Relaxed structures from a DFT study of C on As's site at the As core of the 90° Shockley partial in GaAs (F-43m)

They can include metastable forms and reference structures, such as a clean host or a free molecule. Learned potentials proposed many of the starting structures, and made any amorphous part.

The defect in the dipole's cell (As287CGa288, charge +1), relaxed in r2SCAN:
576
Lattice="19.6274 -19.6999 0.0151 21.968 19.6999 -0.0305 0 0 16.0337" pbc="T T T"
Ga 22.722 -15.985 0.009
As 22.624 -13.532 0.006
Ga 17.999 -12.707 0.009
As 10.98 -10.26 0.02
As 17.971 -10.246 0.007
Ga 20.292 -9.429 0.004
As 20.33 -6.97 0.005
Ga 29.521 -6.177 0.005
Ga 8.599 -6.127 0.015
Ga 15.703 -6.142 0.003
Ga 22.652 -6.149 0
As 8.508 -3.662 0.017
As 15.83 -3.682 0.001
Ga 3.807 -2.872 0.01
Ga 18.195 -2.871 0.005
As 18.527 -0.424 0.003
Ga 1.107 0.422 0.007
As 35.443 2.821 -0.002
As 21.145 2.872 -0.003
As 14.352 3.01 -0.004
Ga 23.482 3.703 -0.008
Ga 37.751 3.709 -0.017
Ga 16.645 3.758 -0.002
As 30.603 6.089 0.025
As 16.709 6.191 0.006
As 23.586 6.159 -0.002
Ga 32.937 6.947 -0.004
Ga 19.006 6.994 -0.001
Ga 25.918 6.966 0.001
As 19.023 9.439 0.002
As 25.95 9.431 -0.002
Ga 14.422 10.216 0.023
Ga 21.321 10.263 -0.007
Ga 28.276 10.252 0.008
As 21.279 12.72 -0.013
As 28.249 12.721 -0.008
Ga 16.676 13.468 -0.016
Ga 23.582 13.538 -0.015
As 23.469 15.998 -0.026
As 3.461 -0.416 0.059
Ga 7.895 0.43 0.068
Ga 30.588 3.597 0.073
As 14.395 12.649 0.063
Ga 31.849 -3.052 0.192
Ga 13.9 0.626 0.248
As 32.421 -0.653 0.713
Ga 11.625 0.625 1.33
As 34.715 -0.624 1.732
Ga 12.177 -6.062 1.948
As 12.239 -3.572 1.863
As 28.79 -0.489 1.94
Ga 24.338 0.416 1.927
As 10.965 2.943 1.902
As 16.981 -16.818 2.005
Ga 19.283 -15.981 2.011
As 19.169 -13.53 2.01
As 26.043 -13.497 1.991
Ga 14.469 -12.747 2.014
Ga 21.473 -12.707 2.007
As 14.467 -10.263 2.008
As 21.44 -10.255 2.007
As 28.305 -10.249 1.991
Ga 30.613 -9.491 2
Ga 9.817 -9.402 2.028
Ga 16.802 -9.433 2.013
Ga 23.742 -9.427 2.007
As 30.598 -7.069 2.006
As 16.844 -6.963 2.019
As 23.774 -6.978 2.005
As 9.829 -6.906 2.015
Ga 19.185 -6.153 2.012
Ga 26.083 -6.177 1.995
As 5.019 -3.676 2.023
As 19.325 -3.692 2.014
As 26.174 -3.722 1.996
Ga 35.09 -3.044 1.999
Ga 21.674 -2.864 1.992
Ga 28.482 -2.95 1.972
Ga 14.68 -2.818 1.986
As 21.977 -0.413 1.982
Ga 17.491 0.429 2.025
Ga 39.27 0.43 1.962
As 4.236 2.877 1.998
As 17.716 2.88 2.006
As 24.643 2.863 1.985
Ga 27.023 3.645 1.989
Ga 34.151 3.566 2.003
Ga 20.028 3.703 2.004
Ga 6.487 3.769 1.962
Ga 13.21 3.842 1.973
As 27.094 6.12 1.997
As 34.101 6.069 1.992
As 20.129 6.157 2.004
As 13.261 6.259 1.997
Ga 29.44 6.929 2.036
Ga 8.7 7.025 1.95
Ga 15.573 6.993 2.01
Ga 22.441 6.984 2.003
As 15.575 9.425 2.023
As 22.472 9.443 2.001
As 29.464 9.421 2.011
Ga 17.867 10.245 2.005
Ga 24.789 10.261 2.001
As 17.826 12.692 2.001
As 24.76 12.726 1.994
Ga 20.111 13.523 1.992
Ga 27.077 13.559 1.999
As 19.986 15.978 1.971
Ga 22.271 16.812 1.972
As 21.967 19.272 1.975
Ga 32.886 -6.304 2.114
Ga 7.34 -2.807 2.06
As 15.183 -0.396 2.068
Ga 4.634 0.432 2.056
As 31.709 2.759 2.13
As 32.84 -3.876 2.229
As 7.024 -0.35 2.198
Ga 31.035 0.379 2.444
As 11.758 -0.362 3.668
Ga 11.172 -2.764 3.918
As 38.075 -0.432 3.907
Ga 27.656 0.384 3.905
Ga 35.684 0.409 3.87
Ga 9.856 3.82 3.935
As 9.843 6.245 3.949
As 20.437 -16.822 4.014
Ga 22.724 -15.984 4.016
As 15.675 -13.544 4.013
As 22.616 -13.537 4.013
Ga 17.997 -12.716 4.013
Ga 24.905 -12.71 4.009
As 10.983 -10.268 4.025
As 17.972 -10.257 4.013
As 24.865 -10.269 4.01
Ga 27.162 -9.469 4.001
Ga 13.305 -9.393 4.005
Ga 20.291 -9.437 4.012
As 20.333 -6.98 4.012
As 27.159 -7.04 4.009
As 13.327 -6.901 3.985
Ga 29.469 -6.325 4.014
Ga 22.65 -6.154 4.01
Ga 15.685 -6.112 4.02
Ga 8.671 -6.021 4.025
As 29.447 -3.913 4.009
As 36.225 -3.769 4.027
As 22.773 -3.699 4.007
As 15.79 -3.642 4.031
As 8.692 -3.506 4.028
Ga 3.778 -2.886 4.015
Ga 18.182 -2.853 4.019
Ga 25.092 -2.881 4.003
As 3.449 -0.427 4.015
As 25.351 -0.428 3.974
Ga 1.123 0.426 3.991
Ga 20.878 0.419 4.018
As 28.156 2.811 4.025
As 14.285 2.899 3.966
As 21.159 2.87 4.004
As 35.415 2.853 3.991
As 7.573 2.997 3.987
Ga 16.588 3.7 4.005
Ga 23.498 3.694 3.996
Ga 37.751 3.697 3.974
As 16.68 6.15 4.014
As 23.6 6.157 4.001
Ga 32.94 6.936 4.006
Ga 12.136 7.034 4.007
Ga 18.983 6.968 4.006
Ga 25.935 6.966 4.003
As 19.007 9.42 4.007
As 25.972 9.442 4
As 12.123 9.455 4.012
Ga 14.436 10.199 4.039
Ga 21.308 10.25 4.003
Ga 28.301 10.287 4.008
As 21.268 12.708 3.997
As 28.304 12.776 3.996
Ga 16.684 13.482 4.016
Ga 23.571 13.528 3.994
As 23.445 15.985 3.982
Ga 18.839 16.814 3.975
As 18.516 -0.406 4.066
Ga 14.06 0.433 4.059
Ga 30.575 3.597 4.129
As 30.598 6.087 4.07
As 14.419 12.624 4.078
Ga 31.661 -3.055 4.237
Ga 8.051 0.613 4.263
As 31.155 -0.648 4.768
Ga 10.319 0.618 5.35
As 28.858 -0.636 5.773
As 34.776 -0.485 5.922
Ga 39.243 0.419 5.922
As 10.943 2.938 5.917
As 16.959 -16.825 6.013
Ga 19.268 -15.992 6.017
As 19.159 -13.538 6.02
As 26.043 -13.496 6.025
Ga 14.507 -12.705 6.018
Ga 21.466 -12.716 6.02
As 21.432 -10.263 6.019
As 14.486 -10.235 6.006
As 28.307 -10.248 6.008
Ga 30.609 -9.468 6.037
Ga 9.817 -9.405 6.029
Ga 16.817 -9.422 6.016
Ga 23.734 -9.437 6.014
As 16.858 -6.96 6.011
As 23.761 -6.991 6.018
As 30.598 -7.045 6.043
As 9.828 -6.91 6.027
Ga 19.195 -6.15 6.016
Ga 26.071 -6.205 6.024
Ga 12.174 -6.062 6.008
As 26.137 -3.76 6.022
As 4.997 -3.701 6.011
As 19.335 -3.693 6.017
As 12.23 -3.568 6.003
Ga 28.439 -3.039 6.04
Ga 35.065 -2.95 6.018
Ga 21.684 -2.868 6.027
Ga 7.31 -2.83 6.012
As 21.987 -0.419 6.02
Ga 4.481 0.435 6.04
Ga 24.317 0.426 6.006
As 4.232 2.888 6.007
As 17.699 2.871 6.011
As 24.627 2.872 6.012
Ga 13.231 3.747 5.979
Ga 20.022 3.692 6.004
Ga 26.993 3.665 6.015
Ga 34.232 3.682 6.036
Ga 6.497 3.77 6.018
As 20.125 6.15 6.008
As 27.084 6.135 6.018
As 34.155 6.147 6.009
As 13.249 6.192 6.005
Ga 8.706 7.019 5.97
Ga 15.555 6.971 6.021
Ga 22.44 6.974 6.003
Ga 29.424 6.958 6.048
As 15.57 9.407 6.042
As 22.47 9.433 6.004
As 29.458 9.439 6.02
Ga 17.865 10.226 6.013
Ga 24.787 10.249 6.002
As 17.834 12.671 6.011
As 24.752 12.713 5.996
Ga 20.112 13.528 6
Ga 27.068 13.538 5.994
As 19.99 15.987 5.991
Ga 22.275 16.821 5.988
As 21.974 19.283 5.96
Ga 32.895 -6.291 6.092
Ga 14.645 -2.789 6.055
As 6.777 -0.409 6.098
Ga 17.337 0.429 6.067
As 31.909 2.813 6.15
As 32.854 -3.859 6.171
As 14.935 -0.335 6.194
Ga 32.546 0.428 6.466
As 10.191 -0.392 7.674
Ga 10.828 -2.791 7.918
As 25.52 -0.43 7.949
Ga 27.932 0.353 7.95
Ga 35.925 0.384 7.879
Ga 9.871 3.793 7.935
As 20.433 -16.822 8.022
Ga 22.723 -15.984 8.026
As 15.68 -13.531 8.026
As 22.624 -13.531 8.024
Ga 18 -12.706 8.027
Ga 24.905 -12.666 8.018
As 10.981 -10.259 8.037
As 17.972 -10.246 8.025
As 24.881 -10.228 8.02
Ga 13.312 -9.421 8.014
Ga 20.293 -9.428 8.025
Ga 27.184 -9.416 8.012
As 20.332 -6.969 8.025
As 27.21 -6.976 8.032
As 13.354 -6.944 7.992
Ga 8.599 -6.127 8.031
Ga 15.704 -6.142 8.018
Ga 22.654 -6.147 8.026
As 36.195 -3.793 8.022
As 8.508 -3.662 8.033
As 15.83 -3.682 8.015
As 22.809 -3.689 8.038
Ga 3.808 -2.872 8.026
Ga 18.195 -2.871 8.02
As 18.527 -0.424 8.019
As 38.225 -0.44 7.961
Ga 1.108 0.423 8.025
Ga 20.857 0.425 8.004
As 28.197 2.811 8.001
As 35.445 2.822 8.019
As 7.625 2.898 8.002
As 21.145 2.872 8.013
As 14.351 3.009 8.014
Ga 23.482 3.703 8.012
Ga 37.753 3.71 8.002
Ga 16.645 3.757 8.014
As 30.603 6.092 8.046
As 9.837 6.222 7.971
As 16.709 6.19 8.024
As 23.586 6.159 8.014
Ga 32.937 6.949 8.015
Ga 12.13 7.021 8.009
Ga 19.006 6.994 8.014
Ga 25.918 6.966 8.017
As 19.023 9.439 8.019
As 25.95 9.431 8.013
As 12.114 9.455 8.034
Ga 14.423 10.214 8.046
Ga 21.321 10.263 8.009
Ga 28.275 10.252 8.024
As 21.279 12.72 8.005
As 28.249 12.722 8.008
Ga 16.678 13.467 8.009
Ga 23.583 13.539 8.002
As 23.47 15.998 7.991
Ga 18.823 16.793 8.001
Ga 29.525 -6.183 8.051
As 29.536 -3.735 8.133
Ga 25.155 -2.874 8.056
As 3.461 -0.416 8.078
Ga 7.895 0.431 8.085
Ga 30.59 3.601 8.107
As 14.397 12.646 8.087
Ga 31.855 -3.041 8.24
Ga 13.9 0.625 8.263
As 32.418 -0.638 8.745
Ga 11.624 0.624 9.349
As 34.714 -0.623 9.751
As 12.237 -3.573 9.879
As 10.965 2.942 9.921
As 16.984 -16.816 10.024
Ga 19.286 -15.979 10.029
As 19.171 -13.529 10.028
As 26.046 -13.489 10.009
Ga 14.468 -12.747 10.031
Ga 21.475 -12.704 10.026
As 14.466 -10.263 10.026
As 21.444 -10.253 10.026
As 28.307 -10.236 10.013
Ga 9.816 -9.401 10.045
Ga 16.801 -9.433 10.031
Ga 23.747 -9.423 10.029
As 16.841 -6.964 10.035
As 23.775 -6.978 10.027
As 9.828 -6.905 10.031
Ga 19.18 -6.153 10.029
Ga 26.079 -6.165 10.045
Ga 12.176 -6.062 9.964
As 5.021 -3.675 10.039
As 19.311 -3.692 10.034
Ga 35.047 -3.045 10.049
Ga 21.655 -2.862 10.02
Ga 14.677 -2.819 10
As 28.818 -0.592 10.007
As 21.972 -0.412 10.001
Ga 17.488 0.43 10.04
Ga 24.335 0.417 9.957
Ga 39.272 0.431 9.982
As 4.239 2.881 10.015
As 17.716 2.88 10.021
As 24.641 2.866 10.005
Ga 34.148 3.566 10.024
Ga 20.027 3.704 10.019
Ga 27.018 3.656 10.016
Ga 6.49 3.775 9.98
Ga 13.211 3.837 9.995
As 27.091 6.129 10.016
As 34.101 6.069 10.01
As 20.13 6.157 10.019
As 13.265 6.253 10.024
Ga 8.703 7.036 9.971
Ga 15.575 6.993 10.03
Ga 22.441 6.985 10.018
As 15.577 9.426 10.044
As 22.473 9.444 10.016
As 29.463 9.424 10.029
Ga 17.869 10.243 10.024
Ga 24.789 10.264 10.016
As 17.827 12.689 10.023
As 24.761 12.728 10.01
Ga 20.112 13.522 10.011
Ga 27.078 13.56 10.015
As 19.997 15.977 9.998
Ga 22.278 16.814 9.994
As 21.969 19.274 9.995
Ga 30.595 -9.424 10.052
As 30.56 -6.992 10.096
Ga 32.867 -6.29 10.121
As 26.257 -3.725 10.062
Ga 7.342 -2.807 10.076
As 15.181 -0.399 10.083
Ga 4.635 0.435 10.074
Ga 29.438 6.933 10.055
As 7.025 -0.349 10.215
As 31.712 2.752 10.155
As 32.786 -3.871 10.293
Ga 28.645 -3.126 10.376
Ga 31.02 0.373 10.492
As 11.759 -0.364 11.687
Ga 11.172 -2.765 11.935
As 38.071 -0.43 11.924
Ga 27.664 0.38 11.91
Ga 35.678 0.411 11.885
As 20.444 -16.815 12.032
Ga 22.732 -15.972 12.033
As 15.675 -13.543 12.03
As 22.629 -13.522 12.03
Ga 17.996 -12.715 12.03
Ga 24.92 -12.683 12.026
As 10.981 -10.268 12.042
As 17.971 -10.257 12.03
As 24.897 -10.234 12.027
Ga 13.303 -9.394 12.022
Ga 20.29 -9.437 12.029
Ga 27.198 -9.401 12.019
As 20.327 -6.981 12.028
As 27.239 -6.963 12.026
As 13.324 -6.902 12.002
Ga 22.642 -6.154 12.026
Ga 15.681 -6.113 12.037
Ga 8.671 -6.02 12.042
Ga 29.467 -5.892 12.034
C 29.482 -3.884 12.05
As 36.222 -3.772 12.045
As 22.762 -3.7 12.023
As 15.78 -3.643 12.048
As 8.693 -3.506 12.045
Ga 3.783 -2.884 12.033
Ga 18.166 -2.852 12.035
Ga 25.086 -2.903 12.017
As 3.452 -0.425 12.032
As 25.354 -0.44 11.988
Ga 1.127 0.431 12.009
Ga 20.871 0.423 12.033
As 28.152 2.811 12.039
As 14.289 2.892 11.982
As 21.155 2.872 12.02
As 35.416 2.854 12.008
As 7.574 2.999 12.004
Ga 16.59 3.699 12.022
Ga 23.493 3.699 12.011
Ga 37.751 3.699 11.991
Ga 9.857 3.823 11.953
As 16.683 6.149 12.031
As 9.845 6.249 11.966
As 23.598 6.162 12.017
Ga 32.938 6.936 12.023
Ga 12.134 7.045 12.024
Ga 18.986 6.967 12.023
Ga 25.931 6.977 12.018
As 19.011 9.418 12.024
As 12.122 9.468 12.029
As 25.971 9.45 12.016
Ga 21.31 10.25 12.021
Ga 28.301 10.289 12.025
As 21.271 12.707 12.015
As 28.305 12.778 12.013
Ga 16.672 13.477 12.033
Ga 23.573 13.528 12.011
As 23.452 15.986 12.001
Ga 18.835 16.817 11.992
As 18.51 -0.406 12.082
Ga 14.062 0.428 12.077
Ga 30.569 3.598 12.143
As 30.597 6.088 12.086
Ga 14.435 10.214 12.055
As 14.404 12.636 12.093
Ga 31.341 -3.202 12.233
Ga 8.052 0.615 12.279
As 31.122 -0.712 12.781
Ga 10.321 0.618 13.368
Ga 28.561 -3.181 13.69
As 28.835 -0.704 13.749
As 34.765 -0.484 13.934
Ga 39.242 0.42 13.938
As 10.944 2.938 13.932
As 16.96 -16.824 14.029
Ga 19.27 -15.991 14.033
As 19.161 -13.537 14.036
As 26.047 -13.488 14.041
Ga 14.503 -12.708 14.034
Ga 21.467 -12.715 14.035
As 21.435 -10.262 14.034
As 14.483 -10.238 14.023
As 28.311 -10.236 14.021
Ga 9.817 -9.405 14.046
Ga 16.814 -9.424 14.032
Ga 23.737 -9.435 14.026
Ga 30.592 -9.404 14.021
As 16.853 -6.962 14.028
As 23.758 -6.992 14.029
As 30.565 -6.97 13.994
As 9.828 -6.91 14.044
Ga 19.189 -6.151 14.031
Ga 26.063 -6.2 14.009
Ga 12.174 -6.062 14.026
As 26.204 -3.767 13.993
As 5 -3.701 14.029
As 19.319 -3.694 14.029
As 12.228 -3.568 14.022
Ga 35.009 -2.952 13.998
Ga 21.662 -2.867 14.029
Ga 7.312 -2.83 14.03
As 21.98 -0.418 14.031
Ga 24.31 0.428 14.004
As 4.235 2.891 14.024
As 17.699 2.871 14.03
As 24.622 2.875 14.023
Ga 13.234 3.742 13.992
Ga 20.021 3.692 14.022
Ga 26.984 3.682 14.016
Ga 34.224 3.674 14.049
Ga 6.5 3.776 14.034
As 20.126 6.15 14.027
As 27.08 6.147 14.03
As 34.151 6.141 14.025
As 13.253 6.186 14.011
Ga 8.709 7.03 13.984
Ga 15.556 6.973 14.036
Ga 22.44 6.975 14.021
As 22.471 9.434 14.023
As 29.457 9.441 14.037
Ga 17.867 10.225 14.029
Ga 24.787 10.251 14.021
As 17.833 12.669 14.023
As 24.753 12.714 14.014
Ga 20.111 13.528 14.015
Ga 27.069 13.539 14.012
As 19.995 15.987 14
Ga 22.279 16.823 14.003
As 21.974 19.285 13.975
Ga 32.875 -6.275 14.115
As 32.785 -3.849 14.122
Ga 14.642 -2.79 14.075
As 6.778 -0.408 14.114
Ga 4.482 0.438 14.056
Ga 17.336 0.428 14.086
Ga 29.423 6.96 14.063
As 15.571 9.411 14.054
As 14.935 -0.336 14.213
As 31.903 2.794 14.155
Ga 32.52 0.396 14.452
As 10.19 -0.393 15.691
Ga 10.828 -2.791 15.937
As 25.509 -0.429 15.949
Ga 27.913 0.367 15.879
Ga 35.918 0.383 15.889
Ga 9.871 3.793 15.949
As 20.433 -16.822 16.039
As 15.679 -13.532 16.042
Ga 24.905 -12.667 16.034
As 24.881 -10.228 16.034
Ga 13.312 -9.421 16.031
Ga 27.184 -9.417 16.025
As 27.209 -6.977 16.025
As 13.354 -6.944 16.01
As 36.185 -3.793 15.993
As 22.805 -3.691 16.021
As 29.534 -3.729 15.955
Ga 25.147 -2.875 15.994
As 38.219 -0.44 15.975
Ga 20.857 0.424 16.019
As 28.192 2.82 15.988
As 7.626 2.897 16.017
As 9.838 6.222 15.982
Ga 12.131 7.02 16.004
As 12.115 9.453 16.001
Ga 18.815 16.793 15.998
